Relaxed point defects in SnZrO4 (P2/c)

Each is one defect in a periodic cell, named by the atoms that it adds and removes. Nearby atoms may have rearranged, and its site needn't be the most stable one. Unless it was free, the lattice is the bulk crystal's, which may come from another functional.

One O vacancy (O63Sn16Zr16, charge +2), loosely relaxed in r2SCAN:
95
Lattice="9.7501 -5.733 -0.1018 -9.7501 -5.733 0.1018 0.2033 -5.733 -10.4884" pbc="T T T"
O 3.978 -12.038 -10.16
O -5.794 -12.077 -10.085
O -0.886 -12.097 -10.079
O 3.736 -9.202 -10.086
O -1.127 -14.962 -10.027
O -6.026 -9.214 -9.986
O -1.157 -9.223 -10.049
O -0.887 -6.355 -10.041
Zr 2.578 -13.252 -9.311
Sn 0.168 -10.492 -9.182
Sn 5.074 -10.469 -9.241
Zr -2.309 -7.594 -9.194
Zr 2.614 -7.563 -9.203
Sn 0.195 -16.222 -9.145
Zr -2.265 -13.296 -9.147
Sn -4.707 -10.527 -9.15
O 6.39 -9.215 -8.361
O 1.508 -14.908 -8.323
O 6.182 -12.029 -8.299
O -3.422 -9.227 -8.275
O 1.456 -9.186 -8.298
O -3.62 -12.071 -8.176
O 1.294 -12.054 -8.238
O 1.304 -6.303 -8.15
O -0.953 -10.879 -7.489
O 3.958 -10.838 -7.531
O -1.244 -8.062 -7.466
O 3.69 -7.999 -7.477
O -1.172 -13.723 -7.414
O -5.833 -10.869 -7.444
O -5.991 -7.927 -7.427
O -0.817 -5.096 -7.356
Sn 0.139 -12.44 -6.558
Zr 2.581 -9.637 -6.59
Zr 7.459 -9.59 -6.631
Zr -6.981 -9.411 -6.617
Sn 0.054 -6.865 -6.628
Sn 4.973 -6.718 -6.59
Zr -2.352 -9.7 -6.548
Sn -4.68 -6.638 -6.503
O 1.425 -13.796 -5.708
O -3.416 -7.983 -5.67
O 6.315 -7.986 -5.733
O 1.452 -7.927 -5.689
O -3.699 -10.884 -5.555
O 1.234 -10.885 -5.612
O 6.145 -10.861 -5.648
O -1.013 -12.058 -4.876
O -0.854 -6.274 -4.881
O 3.778 -6.296 -4.927
O -6.133 -9.215 -4.758
O -1.214 -9.193 -4.843
O 3.64 -9.203 -4.847
O -5.876 -6.342 -4.842
O -1.203 -3.454 -4.78
Sn 4.957 -10.495 -3.991
Zr 7.377 -7.533 -3.998
Sn -4.825 -10.485 -3.874
Sn 0.066 -10.501 -3.935
Zr -2.354 -7.591 -3.927
Zr 2.518 -7.6 -3.91
Zr -7.243 -7.539 -3.857
Sn -0.055 -4.708 -3.753
O -3.472 -9.201 -3.05
O 1.381 -9.221 -3.066
O 6.265 -9.206 -3.14
O 6.004 -6.331 -3.065
O 1.383 -3.494 -3.104
O 1.154 -12.071 -2.987
O -3.713 -6.356 -2.981
O 1.142 -6.283 -3.025
O 3.804 -5.122 -2.288
O -1.073 -10.89 -2.24
O -1.271 -8.008 -2.198
O 3.584 -8.002 -2.196
O -5.928 -5.157 -2.211
O -1.141 -5.191 -2.16
O -1.28 -2.282 -2.174
O -6.175 -8.003 -2.144
Sn 4.882 -6.683 -1.373
Zr 2.469 -9.691 -1.334
Zr -2.406 -9.625 -1.282
Sn -4.842 -6.735 -1.283
Sn 0.006 -6.735 -1.293
Zr -2.478 -3.878 -1.268
Zr 2.46 -3.893 -1.319
Sn 0.008 -0.98 -1.291
O 1.328 -8.017 -0.487
O 6.167 -7.996 -0.518
O -3.536 -8.002 -0.401
O 1.113 -5.164 -0.38
O 5.996 -5.142 -0.442
O 1.323 -2.276 -0.442
O 1.115 -10.896 -0.346
O -3.775 -5.163 -0.339

One O vacancy (O63Sn16Zr16, charge +1, atomic moments summing to 0.6 μB), loosely relaxed in r2SCAN:
95
Lattice="9.7501 -5.733 -0.1018 -9.7501 -5.733 0.1018 0.2033 -5.733 -10.4884" pbc="T T T"
O 3.983 -12.057 -10.154
O -5.789 -12.065 -10.072
O -0.901 -12.069 -10.126
O -1.142 -9.226 -10.06
O 3.745 -9.196 -10.073
O -1.129 -14.952 -10.023
O -6.029 -9.208 -9.98
O -0.893 -6.348 -10.048
Zr 2.577 -13.264 -9.286
Sn -4.701 -10.51 -9.152
Sn 0.171 -10.494 -9.181
Sn 5.072 -10.482 -9.236
Zr -2.302 -7.603 -9.198
Zr 2.613 -7.559 -9.198
Sn 0.181 -16.224 -9.142
Zr -2.255 -13.29 -9.148
O 6.378 -9.205 -8.37
O 1.488 -14.913 -8.313
O 6.163 -12.055 -8.302
O -3.417 -9.222 -8.273
O 1.464 -9.192 -8.305
O -3.623 -12.064 -8.189
O 1.276 -12.058 -8.238
O 1.292 -6.304 -8.158
O -0.962 -10.878 -7.493
O 3.938 -10.856 -7.535
O -1.224 -8.05 -7.462
O 3.686 -7.994 -7.468
O -1.177 -13.714 -7.415
O -5.839 -10.855 -7.444
O -6.04 -7.964 -7.386
O -0.867 -5.1 -7.384
Sn 0.131 -12.433 -6.551
Zr 2.572 -9.636 -6.592
Zr 7.445 -9.596 -6.621
Zr -7.062 -9.47 -6.559
Sn 0.058 -6.823 -6.598
Sn 4.973 -6.701 -6.599
Zr -2.344 -9.675 -6.539
Sn -4.709 -6.668 -6.506
O 1.422 -13.758 -5.686
O 6.113 -10.866 -5.666
O -3.439 -7.998 -5.661
O 6.293 -7.979 -5.744
O 1.447 -7.948 -5.691
O -3.697 -10.874 -5.563
O 1.221 -10.871 -5.616
O -1.014 -12.06 -4.865
O 3.646 -9.222 -4.852
O -0.961 -6.36 -4.893
O 3.788 -6.299 -4.931
O -1.231 -9.216 -4.824
O -5.871 -6.352 -4.824
O -1.255 -3.457 -4.785
O -6.14 -9.223 -4.738
Sn 4.958 -10.506 -3.985
Zr 7.381 -7.562 -4.007
Sn 0.123 -4.74 -3.977
Sn -4.822 -10.497 -3.871
Sn 0.065 -10.5 -3.928
Zr -2.36 -7.591 -3.918
Zr 2.531 -7.611 -3.927
Zr -7.243 -7.55 -3.828
O 1.386 -9.227 -3.066
O 6.258 -9.211 -3.133
O 6.004 -6.342 -3.07
O 1.153 -12.06 -2.978
O -3.484 -9.214 -3.034
O -3.696 -6.337 -2.958
O 1.196 -6.335 -3.011
O 1.396 -3.439 -3.038
O -1.023 -5.119 -2.288
O 3.813 -5.128 -2.274
O -1.064 -10.87 -2.226
O -1.281 -7.989 -2.186
O 3.595 -8.013 -2.2
O -5.935 -5.153 -2.203
O -1.298 -2.247 -2.161
O -6.148 -7.992 -2.122
Sn 4.898 -6.703 -1.366
Zr 2.462 -9.672 -1.331
Zr -2.406 -9.618 -1.277
Sn -4.836 -6.714 -1.267
Sn 0.022 -6.693 -1.338
Zr -2.405 -3.918 -1.317
Zr 2.464 -3.891 -1.319
Sn 0.011 -0.973 -1.284
O 1.321 -8 -0.479
O 6.192 -8.015 -0.527
O -3.534 -7.993 -0.395
O 1.131 -5.16 -0.364
O 6 -5.144 -0.437
O 1.326 -2.262 -0.429
O 1.111 -10.884 -0.341
O -3.761 -5.143 -0.344

One Zr vacancy (O64Sn16Zr15, charge -4), loosely relaxed in r2SCAN:
95
Lattice="9.7501 -5.733 -0.1018 -9.7501 -5.733 0.1018 0.2033 -5.733 -10.4884" pbc="T T T"
O 3.837 -11.645 -10.47
O -1.187 -14.97 -10.056
O -0.889 -6.392 -10.102
O -5.736 -12.061 -10.047
O -0.858 -12.115 -10.037
O -5.813 -9.246 -10.038
O -1.14 -9.245 -10.036
O 3.807 -9.079 -10.025
Sn 5.031 -10.52 -9.255
Sn 0.139 -16.237 -9.205
Zr -2.256 -13.333 -9.155
Sn 0.203 -10.52 -9.151
Zr 2.617 -7.486 -9.202
Sn -4.656 -10.505 -9.098
Zr -2.261 -7.601 -9.147
O 6.092 -12.115 -8.368
O 6.375 -9.246 -8.371
O 1.425 -9.079 -8.381
O 1.296 -14.978 -8.265
O 1.217 -6.329 -8.258
O -3.63 -12.126 -8.2
O -3.329 -9.238 -8.248
O 1.396 -11.641 -7.931
O -5.873 -10.931 -7.467
O -1.039 -10.863 -7.476
O 4.017 -10.794 -7.493
O 3.637 -8.018 -7.47
O -1.04 -5.17 -7.5
O -1.195 -13.702 -7.391
O -1.18 -7.972 -7.396
O -5.941 -8.054 -7.252
Zr 2.433 -9.771 -6.727
Zr -7.189 -9.437 -6.697
Zr 7.437 -9.633 -6.62
Sn 0.151 -6.665 -6.553
Sn 4.95 -6.745 -6.625
Sn 0.147 -12.406 -6.545
Zr -2.285 -9.607 -6.485
Sn -4.766 -6.694 -6.513
O 6.096 -10.88 -5.653
O 1.399 -8.032 -5.738
O 6.306 -7.992 -5.747
O 1.23 -5.114 -5.653
O 1.399 -13.712 -5.644
O -3.688 -10.866 -5.635
O -3.404 -7.958 -5.639
O 1.178 -10.843 -5.512
O 3.594 -9.276 -4.94
O 3.897 -6.422 -4.902
O -0.995 -6.326 -4.86
O -1.039 -12.061 -4.847
O -5.89 -6.378 -4.775
O -1.222 -3.499 -4.78
O -6.152 -9.249 -4.74
O -1.229 -9.216 -4.741
Sn -4.813 -10.509 -3.957
Sn 4.873 -10.501 -3.981
Zr 2.491 -7.685 -4.002
Zr 7.389 -7.589 -4.01
Sn 0.092 -10.509 -3.859
Zr -2.361 -7.525 -3.908
Sn 0.156 -4.769 -3.939
Zr -7.212 -7.684 -3.814
O 1.432 -9.25 -3.075
O -3.491 -9.218 -3.076
O 6.251 -9.233 -3.139
O 6.066 -6.331 -3.07
O 1.129 -12.156 -3.015
O 1.166 -6.379 -3.042
O -3.729 -6.328 -2.956
O 1.434 -3.544 -2.979
O 3.853 -5.108 -2.404
O 3.628 -7.978 -2.273
O -1.065 -5.145 -2.263
O -1.031 -10.864 -2.18
O -1.32 -7.956 -2.176
O -5.948 -5.113 -2.163
O -1.279 -2.258 -2.17
O -6.122 -8.031 -2.076
Sn 4.881 -6.674 -1.371
Zr -2.436 -9.605 -1.33
Sn -4.872 -6.665 -1.262
Sn 0.045 -6.695 -1.301
Zr -2.409 -3.899 -1.297
Sn 0.077 -1.012 -1.29
Zr 2.595 -4.035 -1.191
Zr 2.468 -9.436 -1.118
O 1.221 -8.054 -0.562
O 6.223 -7.97 -0.525
O -3.542 -7.972 -0.417
O 1.016 -5.063 -0.424
O 6.069 -5.13 -0.442
O 1.39 -2.286 -0.445
O 1.153 -10.932 -0.347
O -3.68 -5.171 -0.316

One Zr vacancy (O64Sn16Zr15, charge -3, atomic moments summing to 0.8 μB), loosely relaxed in r2SCAN:
95
Lattice="9.7501 -5.733 -0.1018 -9.7501 -5.733 0.1018 0.2033 -5.733 -10.4884" pbc="T T T"
O 3.832 -11.661 -10.467
O -1.183 -14.971 -10.058
O -5.746 -12.049 -10.057
O -0.891 -6.393 -10.103
O -0.846 -12.123 -10.037
O -5.817 -9.235 -10.017
O -1.142 -9.249 -10.036
O 3.808 -9.081 -10.033
Sn 5.029 -10.515 -9.255
Sn 0.132 -16.246 -9.21
Zr -2.255 -13.336 -9.153
Zr 2.617 -7.488 -9.2
Sn -4.651 -10.515 -9.093
Sn 0.207 -10.516 -9.148
Zr -2.261 -7.607 -9.148
O 6.081 -12.122 -8.37
O 6.378 -9.248 -8.37
O 1.426 -9.076 -8.378
O 1.297 -14.964 -8.287
O -3.633 -12.129 -8.199
O -3.335 -9.239 -8.245
O 1.227 -6.315 -8.249
O 1.401 -11.647 -7.932
O -5.88 -10.934 -7.468
O -1.035 -10.864 -7.478
O 4.014 -10.804 -7.493
O 3.639 -8.023 -7.467
O -1.031 -5.168 -7.499
O -1.189 -13.701 -7.392
O -1.182 -7.975 -7.398
O -5.926 -8.09 -7.213
Zr 2.432 -9.768 -6.722
Zr -7.236 -9.493 -6.687
Zr 7.446 -9.625 -6.62
Sn 0.146 -6.677 -6.554
Sn 4.952 -6.748 -6.622
Sn 0.148 -12.403 -6.544
Zr -2.283 -9.611 -6.485
Sn -4.746 -6.677 -6.505
O 1.404 -13.718 -5.657
O 1.402 -8.028 -5.727
O 6.305 -7.994 -5.744
O 1.229 -5.116 -5.651
O -3.689 -10.868 -5.635
O 6.105 -10.872 -5.65
O -3.406 -7.957 -5.64
O 1.182 -10.843 -5.502
O 3.583 -9.276 -4.922
O 3.894 -6.412 -4.9
O -0.993 -6.319 -4.863
O -1.038 -12.055 -4.848
O -6.139 -9.24 -4.773
O -5.88 -6.378 -4.78
O -1.216 -3.49 -4.781
O -1.23 -9.207 -4.74
Sn -4.804 -10.504 -3.954
Sn 4.883 -10.496 -3.983
Zr 2.5 -7.667 -3.998
Zr 7.391 -7.586 -4.01
Sn 0.082 -10.502 -3.859
Zr -2.36 -7.521 -3.909
Sn 0.148 -4.763 -3.937
Zr -7.225 -7.657 -3.821
O -3.491 -9.209 -3.074
O 6.246 -9.224 -3.137
O 6.065 -6.324 -3.069
O 1.13 -12.146 -3.011
O 1.42 -9.243 -3.043
O 1.16 -6.378 -3.038
O -3.728 -6.32 -2.953
O 1.447 -3.54 -3.001
O 3.851 -5.106 -2.406
O 3.625 -7.986 -2.261
O -1.073 -5.136 -2.268
O -1.033 -10.865 -2.178
O -1.315 -7.956 -2.173
O -5.948 -5.115 -2.167
O -1.278 -2.259 -2.171
O -6.127 -8.024 -2.091
Sn 4.884 -6.675 -1.376
Zr -2.44 -9.607 -1.328
Sn -4.868 -6.677 -1.261
Sn 0.028 -6.675 -1.311
Zr -2.416 -3.893 -1.296
Sn 0.073 -1.014 -1.291
Zr 2.59 -4.023 -1.202
Zr 2.514 -9.493 -1.131
O 1.213 -8.082 -0.601
O 6.218 -7.97 -0.523
O -3.54 -7.974 -0.414
O 1.02 -5.07 -0.425
O 6.055 -5.13 -0.442
O 1.39 -2.286 -0.449
O 1.156 -10.93 -0.347
O -3.689 -5.168 -0.315

One Sn vacancy (O64Sn15Zr16, charge -4), loosely relaxed in r2SCAN:
95
Lattice="9.7501 -5.733 -0.1018 -9.7501 -5.733 0.1018 0.2033 -5.733 -10.4884" pbc="T T T"
O -1.03 -6.389 -10.258
O 3.937 -12.053 -10.154
O -1.214 -14.844 -10.098
O -0.908 -12.036 -10.095
O 3.723 -9.196 -10.08
O -5.73 -12.065 -10.036
O -5.962 -9.202 -9.987
O -1.132 -9.201 -10.021
Zr -2.222 -13.391 -9.213
Sn 0.178 -10.479 -9.178
Sn 5.01 -10.493 -9.225
Zr 2.532 -7.452 -9.213
Zr 2.577 -13.393 -9.141
Sn -4.655 -10.493 -9.131
Zr -2.177 -7.452 -9.142
O 6.317 -9.201 -8.371
O 1.57 -14.845 -8.255
O 6.087 -12.063 -8.318
O 1.261 -12.039 -8.262
O -3.368 -9.196 -8.278
O 1.49 -9.203 -8.335
O -3.581 -12.052 -8.2
O 1.383 -6.392 -8.098
O -0.942 -10.851 -7.481
O 3.904 -10.843 -7.503
O 3.704 -7.981 -7.485
O -1.206 -13.696 -7.395
O -5.79 -10.848 -7.438
O -1.149 -8.032 -7.417
O -6.01 -7.974 -7.321
O -1.163 -5.292 -7.287
Zr 7.479 -9.64 -6.683
Sn 0.135 -12.438 -6.579
Zr -7.254 -9.67 -6.566
Zr -2.309 -9.616 -6.564
Zr 2.555 -9.559 -6.603
Sn 0.12 -6.657 -6.581
Sn 5.014 -6.693 -6.631
Sn -4.736 -6.678 -6.488
O 1.419 -13.726 -5.698
O 1.218 -10.853 -5.667
O 6.071 -10.844 -5.67
O -3.415 -7.975 -5.654
O 1.421 -7.986 -5.668
O 6.278 -7.966 -5.709
O -3.66 -10.851 -5.577
O 1.198 -5.128 -5.568
O -1.022 -12.073 -4.902
O 3.868 -6.341 -4.919
O -1.235 -9.243 -4.805
O 3.638 -9.208 -4.848
O -0.957 -6.418 -4.759
O -5.883 -6.343 -4.787
O -1.246 -3.498 -4.776
O -6.113 -9.226 -4.747
Sn 0.098 -10.519 -3.963
Sn 4.951 -10.488 -3.984
Zr 7.394 -7.57 -4.02
Sn -4.798 -10.496 -3.883
Zr -7.237 -7.619 -3.882
Zr -2.361 -7.621 -3.885
Zr 2.508 -7.57 -3.949
Sn 0.055 -4.785 -3.904
O 1.108 -12.152 -3.108
O 1.398 -9.231 -3.092
O 6.265 -9.209 -3.121
O 6.032 -6.344 -3.05
O 1.389 -3.51 -3.063
O -3.484 -9.227 -3.018
O -3.716 -6.345 -2.978
O 1.173 -6.341 -2.964
O -1.045 -10.859 -2.299
O 3.621 -7.966 -2.257
O 3.814 -5.116 -2.29
O -1.268 -7.991 -2.168
O -5.918 -5.11 -2.195
O -1.064 -5.119 -2.199
O -1.27 -2.252 -2.197
O -6.185 -7.974 -2.11
Zr 2.421 -9.64 -1.286
Sn -4.862 -6.679 -1.276
Sn 0.017 -6.705 -1.287
Sn 4.887 -6.694 -1.338
Zr 2.459 -3.882 -1.303
Zr -2.403 -3.827 -1.262
Sn 0.032 -0.923 -1.286
Zr -2.343 -9.67 -1.198
O 1.355 -7.965 -0.47
O 6.198 -7.981 -0.483
O -8.431 -5.296 -0.478
O -3.587 -7.976 -0.442
O -3.751 -5.112 -0.363
O 1.096 -5.121 -0.385
O 5.943 -5.116 -0.429
O 1.298 -2.301 -0.447

One Sn vacancy (O64Sn15Zr16, charge -3, atomic moments summing to 0.8 μB), loosely relaxed in r2SCAN:
95
Lattice="9.7501 -5.733 -0.1018 -9.7501 -5.733 0.1018 0.2033 -5.733 -10.4884" pbc="T T T"
O -1.022 -6.38 -10.276
O 3.938 -12.048 -10.157
O -1.218 -14.856 -10.087
O -0.907 -12.041 -10.095
O 3.72 -9.189 -10.083
O -5.735 -12.06 -10.043
O -5.959 -9.199 -9.989
O -1.127 -9.188 -10.016
Zr -2.229 -13.38 -9.206
Sn 0.178 -10.48 -9.178
Sn 5.008 -10.488 -9.226
Zr 2.541 -7.46 -9.247
Zr 2.585 -13.378 -9.147
Sn -4.653 -10.49 -9.13
Zr -2.189 -7.461 -9.106
O 6.316 -9.201 -8.368
O 1.577 -14.855 -8.267
O 6.087 -12.062 -8.315
O 1.259 -12.044 -8.26
O -3.365 -9.19 -8.274
O 1.484 -9.19 -8.34
O -3.586 -12.05 -8.2
O 1.365 -6.379 -8.094
O -0.946 -10.854 -7.483
O 3.902 -10.84 -7.509
O 3.682 -7.964 -7.501
O -1.207 -13.706 -7.393
O -5.797 -10.847 -7.443
O -1.147 -8.038 -7.409
O -6.015 -7.971 -7.326
O -1.168 -5.318 -7.34
Zr 7.476 -9.646 -6.686
Sn 0.128 -12.439 -6.576
Zr -7.247 -9.667 -6.556
Zr 2.552 -9.563 -6.607
Sn 5.007 -6.698 -6.633
Zr -2.314 -9.63 -6.549
Sn -4.738 -6.679 -6.486
Sn 0.1 -6.663 -6.549
O 1.422 -13.724 -5.706
O 1.214 -10.849 -5.67
O 6.071 -10.841 -5.674
O -3.416 -7.977 -5.654
O 1.42 -7.977 -5.671
O 6.277 -7.975 -5.721
O -3.663 -10.862 -5.575
O 1.184 -5.121 -5.581
O -1.02 -12.069 -4.895
O 3.636 -9.204 -4.854
O 3.864 -6.342 -4.923
O -1.234 -9.239 -4.803
O -0.973 -6.405 -4.757
O -5.881 -6.337 -4.788
O -1.25 -3.498 -4.784
O -6.109 -9.227 -4.748
Sn 0.101 -10.512 -3.963
Sn 4.951 -10.48 -3.985
Zr 7.386 -7.573 -4.029
Sn -4.797 -10.501 -3.883
Zr -7.23 -7.622 -3.886
Zr -2.367 -7.622 -3.88
Zr 2.516 -7.57 -3.942
Sn 0.054 -4.779 -3.905
O 1.126 -12.139 -3.109
O 1.403 -9.232 -3.082
O 6.267 -9.207 -3.113
O 1.388 -3.507 -3.064
O -3.485 -9.229 -3.017
O -3.719 -6.339 -2.977
O 1.171 -6.338 -2.968
O 6.037 -6.345 -3.045
O -1.024 -10.851 -2.283
O 3.817 -5.127 -2.293
O -1.271 -7.991 -2.161
O 3.622 -7.976 -2.244
O -5.917 -5.106 -2.191
O -1.059 -5.115 -2.196
O -1.271 -2.245 -2.195
O -6.184 -7.975 -2.11
Zr 2.428 -9.644 -1.283
Sn -4.859 -6.68 -1.278
Sn 0.022 -6.708 -1.288
Sn 4.892 -6.696 -1.336
Zr 2.467 -3.898 -1.317
Zr -2.399 -3.834 -1.259
Sn 0.052 -0.936 -1.321
Zr -2.35 -9.668 -1.207
O 1.355 -7.978 -0.47
O 6.218 -7.963 -0.466
O 1.295 -2.309 -0.457
O -3.583 -7.973 -0.437
O -8.424 -5.328 -0.422
O -3.749 -5.107 -0.357
O 1.1 -5.124 -0.383
O 5.948 -5.114 -0.426

One interstitial O atom (O65Sn16Zr16, charge -2), loosely relaxed in r2SCAN:
97
Lattice="9.7501 -5.733 -0.1018 -9.7501 -5.733 0.1018 0.2033 -5.733 -10.4884" pbc="T T T"
O -5.711 -12.102 -10.191
O -0.873 -12.069 -10.06
O 3.95 -12.078 -10.087
O -0.954 -6.294 -10.119
O -1.108 -14.946 -10.007
O -5.999 -9.225 -10.032
O -1.093 -9.192 -10.046
O 3.761 -9.181 -10.034
Zr 2.594 -13.387 -9.19
Sn -4.702 -10.538 -9.19
Sn 5.044 -10.493 -9.181
Sn 0.188 -16.24 -9.117
Zr -2.233 -13.312 -9.144
Sn 0.182 -10.47 -9.123
Zr -2.23 -7.606 -9.101
Zr 2.706 -7.431 -9.117
O 6.384 -9.204 -8.369
O 1.549 -15 -8.266
O 1.29 -12.075 -8.255
O 6.143 -12.086 -8.285
O -3.374 -9.264 -8.327
O 1.524 -9.202 -8.291
O 1.102 -6.465 -8.28
O -3.572 -12.027 -8.16
O -6.196 -11.258 -7.869
O 3.936 -10.894 -7.488
O -1.152 -13.728 -7.412
O -0.952 -10.883 -7.407
O 3.765 -8.055 -7.425
O -5.997 -8.038 -7.367
O -1.242 -8.046 -7.351
O -0.968 -5.148 -7.446
Sn 0.206 -12.481 -6.554
Zr 2.586 -9.622 -6.578
Zr 7.451 -9.614 -6.603
Sn 5.011 -6.658 -6.602
Zr -2.534 -9.777 -6.46
Sn -4.719 -6.726 -6.485
Sn 0.1 -6.748 -6.528
Zr -6.902 -9.735 -6.45
O -4.736 -10.27 -6.23
O 6.27 -8.052 -5.776
O 6.11 -10.887 -5.692
O 1.449 -8.001 -5.674
O 1.29 -10.897 -5.609
O -8.199 -8.046 -5.643
O -3.416 -8.012 -5.607
O 1.281 -5.165 -5.64
O -3.035 -11.323 -5.05
O 3.929 -6.39 -4.863
O -1.22 -9.253 -4.803
O 3.64 -9.219 -4.816
O -5.84 -6.362 -4.787
O -0.978 -6.335 -4.825
O -1.238 -3.475 -4.794
O -0.69 -12.273 -4.738
O -6.207 -9.248 -4.535
Zr 7.35 -7.408 -4.082
Sn 4.996 -10.479 -4.007
Sn 0.116 -4.728 -3.954
Sn -4.722 -10.529 -3.911
Sn 0.111 -10.52 -3.944
Zr -7.259 -7.57 -3.864
Zr -2.283 -7.63 -3.891
Zr 2.513 -7.568 -3.933
O 6.279 -9.163 -3.161
O 1.379 -9.191 -3.076
O -3.464 -9.213 -2.987
O -3.653 -6.335 -3.005
O 1.17 -6.314 -2.997
O 1.325 -3.411 -3
O 1.283 -11.966 -2.876
O 6.024 -6.339 -2.89
O 3.814 -5.111 -2.258
O -1.033 -10.854 -2.247
O 3.557 -7.986 -2.189
O -5.855 -5.091 -2.203
O -1.036 -5.097 -2.233
O -1.301 -2.18 -2.178
O -6.139 -7.966 -2.122
O -1.252 -7.987 -2.132
Zr 2.459 -9.685 -1.372
Sn -4.769 -6.712 -1.33
Sn 0.042 -6.655 -1.289
Sn 4.857 -6.698 -1.293
Zr -2.396 -3.808 -1.329
Zr 2.496 -3.831 -1.293
Sn 0.049 -0.966 -1.275
Zr -2.398 -9.677 -1.248
O 6.198 -7.986 -0.456
O -3.484 -7.985 -0.404
O 1.334 -7.992 -0.447
O -3.702 -5.13 -0.368
O 1.115 -5.092 -0.36
O 5.96 -5.1 -0.383
O 1.387 -2.196 -0.384
O 1.122 -10.85 -0.315

One interstitial O atom (O65Sn16Zr16, charge -1, atomic moments summing to 0.9 μB), loosely relaxed in r2SCAN:
97
Lattice="9.7501 -5.733 -0.1018 -9.7501 -5.733 0.1018 0.2033 -5.733 -10.4884" pbc="T T T"
O -5.739 -12.088 -10.176
O -0.874 -12.071 -10.07
O 3.951 -12.082 -10.08
O -1.092 -9.196 -10.051
O -0.942 -6.298 -10.124
O -1.104 -14.95 -10.003
O -5.988 -9.22 -10.011
O 3.753 -9.188 -10.043
Zr 2.606 -13.38 -9.165
Sn -4.686 -10.536 -9.183
Sn 5.044 -10.49 -9.178
Zr 2.675 -7.456 -9.154
Sn 0.19 -16.245 -9.126
Zr -2.226 -13.318 -9.145
Sn 0.183 -10.484 -9.138
Zr -2.237 -7.592 -9.127
O 6.381 -9.213 -8.35
O 1.53 -14.994 -8.252
O 6.14 -12.092 -8.283
O -3.351 -9.257 -8.342
O 1.51 -9.209 -8.3
O 1.131 -6.445 -8.268
O -3.619 -12.092 -8.222
O 1.289 -12.08 -8.238
O -6.155 -11.181 -7.788
O 3.921 -10.911 -7.497
O 3.729 -8.081 -7.466
O -0.969 -5.148 -7.452
O -1.153 -13.733 -7.406
O -0.953 -10.888 -7.428
O -1.225 -8.031 -7.369
O -5.981 -8.083 -7.342
Sn 4.969 -6.732 -6.658
Zr 2.565 -9.646 -6.582
Zr 7.462 -9.619 -6.602
Sn 0.186 -12.481 -6.542
Zr -2.422 -9.69 -6.493
Sn -4.72 -6.725 -6.48
Sn 0.101 -6.74 -6.526
Zr -6.996 -9.737 -6.441
O -4.481 -10.403 -6.278
O 6.297 -7.978 -5.771
O 6.096 -10.861 -5.693
O 1.459 -7.99 -5.682
O 1.268 -10.901 -5.605
O -8.227 -8.044 -5.617
O -3.409 -7.999 -5.6
O 1.253 -5.149 -5.635
O -3.036 -11.117 -4.977
O 3.925 -6.338 -4.907
O -0.809 -12.192 -4.78
O -1.169 -9.194 -4.797
O 3.653 -9.206 -4.84
O -5.85 -6.356 -4.792
O -0.996 -6.314 -4.836
O -1.24 -3.457 -4.78
O -6.138 -9.244 -4.608
Sn 4.984 -10.482 -4
Zr 7.346 -7.445 -4.039
Sn 0.109 -10.505 -3.933
Zr -7.242 -7.573 -3.854
Zr -2.29 -7.613 -3.873
Zr 2.53 -7.57 -3.943
Sn 0.099 -4.731 -3.94
Sn -4.751 -10.517 -3.821
O 6.279 -9.173 -3.155
O 1.404 -9.201 -3.071
O -3.476 -9.191 -2.954
O -3.666 -6.328 -2.99
O 1.167 -6.332 -3.008
O 1.362 -3.443 -3.026
O 1.235 -12.016 -2.927
O 6.007 -6.361 -2.897
O -1.041 -10.854 -2.246
O 3.572 -7.99 -2.195
O -5.882 -5.11 -2.206
O -1.033 -5.114 -2.229
O 3.8 -5.132 -2.241
O -1.297 -2.201 -2.182
O -6.138 -7.986 -2.124
O -1.246 -7.994 -2.125
Zr 2.474 -9.668 -1.349
Sn -4.785 -6.72 -1.315
Sn 0.055 -6.675 -1.287
Sn 4.858 -6.714 -1.275
Zr -2.392 -3.839 -1.317
Zr 2.478 -3.845 -1.29
Sn 0.039 -0.965 -1.289
Zr -2.397 -9.667 -1.236
O 6.206 -7.997 -0.466
O -3.492 -7.991 -0.395
O 1.349 -7.996 -0.428
O -3.718 -5.134 -0.374
O 1.12 -5.109 -0.363
O 5.961 -5.115 -0.381
O 1.369 -2.212 -0.402
O 1.125 -10.86 -0.329
